Relaxed crystal structures

Np2Rh2In (P4/mbm), relaxed in r2SCAN:
{"group": "P4/mbm", "cell": {"a": 7.533, "c": 3.774}, "sites": [["Np", "4g", 0.167, 0.667, 0], ["Rh", "4h", 0.3627, 0.8627, 0.5], ["In", "2b", 0, 0, 0.5]]}

Th2Ir2In (P4/mbm), relaxed in r2SCAN:
{"group": "P4/mbm", "cell": {"a": 7.818, "c": 3.783}, "sites": [["Th", "4g", 0.1701, 0.6701, 0], ["Ir", "4h", 0.3653, 0.8653, 0.5], ["In", "2b", 0, 0, 0.5]]}

Pa2Pt2In (P4/mbm), relaxed in r2SCAN:
{"group": "P4/mbm", "cell": {"a": 7.792, "c": 3.662}, "sites": [["Pa", "4g", 0.1743, 0.6743, 0], ["Pt", "4h", 0.3703, 0.8703, 0.5], ["In", "2b", 0, 0, 0.5]]}

Pa2Au2In (P4/mbm), relaxed in r2SCAN:
{"group": "P4/mbm", "cell": {"a": 8.051, "c": 3.744}, "sites": [["Pa", "4g", 0.1745, 0.6745, 0], ["Au", "4h", 0.3743, 0.8743, 0.5], ["In", "2b", 0, 0, 0.5]]}

Pa2Au2In (P4/mbm), no spin, relaxed in r2SCAN:
{"group": "P4/mbm", "cell": {"a": 7.495, "c": 4.184}, "sites": [["Pa", "4g", 0.1677, 0.6677, 0], ["Au", "4h", 0.3667, 0.8667, 0.5], ["In", "2b", 0, 0, 0.5]]}

Np2Pt2In (P4/mbm), relaxed in r2SCAN:
{"group": "P4/mbm", "cell": {"a": 7.775, "c": 3.767}, "sites": [["Np", "4g", 0.1717, 0.6717, 0], ["Pt", "4h", 0.3699, 0.8699, 0.5], ["In", "2b", 0, 0, 0.5]]}

Np2Pt2In (P4/mbm), relaxed in PBE:
{"group": "P4/mbm", "cell": {"a": 7.779, "c": 3.713}, "sites": [["Np", "4g", 0.1706, 0.6706, 0], ["Pt", "4h", 0.3686, 0.8686, 0.5], ["In", "2b", 0, 0, 0.5]]}

Th2Os2In (P4/mbm), relaxed in r2SCAN:
{"group": "P4/mbm", "cell": {"a": 7.626, "c": 4.004}, "sites": [["Th", "4g", 0.1856, 0.6856, 0], ["Os", "4h", 0.3838, 0.8838, 0.5], ["In", "2b", 0, 0, 0.5]]}

Pa2InGe2 (P4/mbm), relaxed in r2SCAN:
{"group": "P4/mbm", "cell": {"a": 7.186, "c": 4.37}, "sites": [["Pa", "4g", 0.1792, 0.6792, 0], ["Ge", "4h", 0.3764, 0.8764, 0.5], ["In", "2b", 0, 0, 0.5]]}

Pa2InGe2 (P4/mbm), no spin, relaxed in r2SCAN:
{"group": "P4/mbm", "cell": {"a": 7.158, "c": 4.359}, "sites": [["Pa", "4g", 0.1799, 0.6799, 0], ["Ge", "4h", 0.376, 0.876, 0.5], ["In", "2b", 0, 0, 0.5]]}
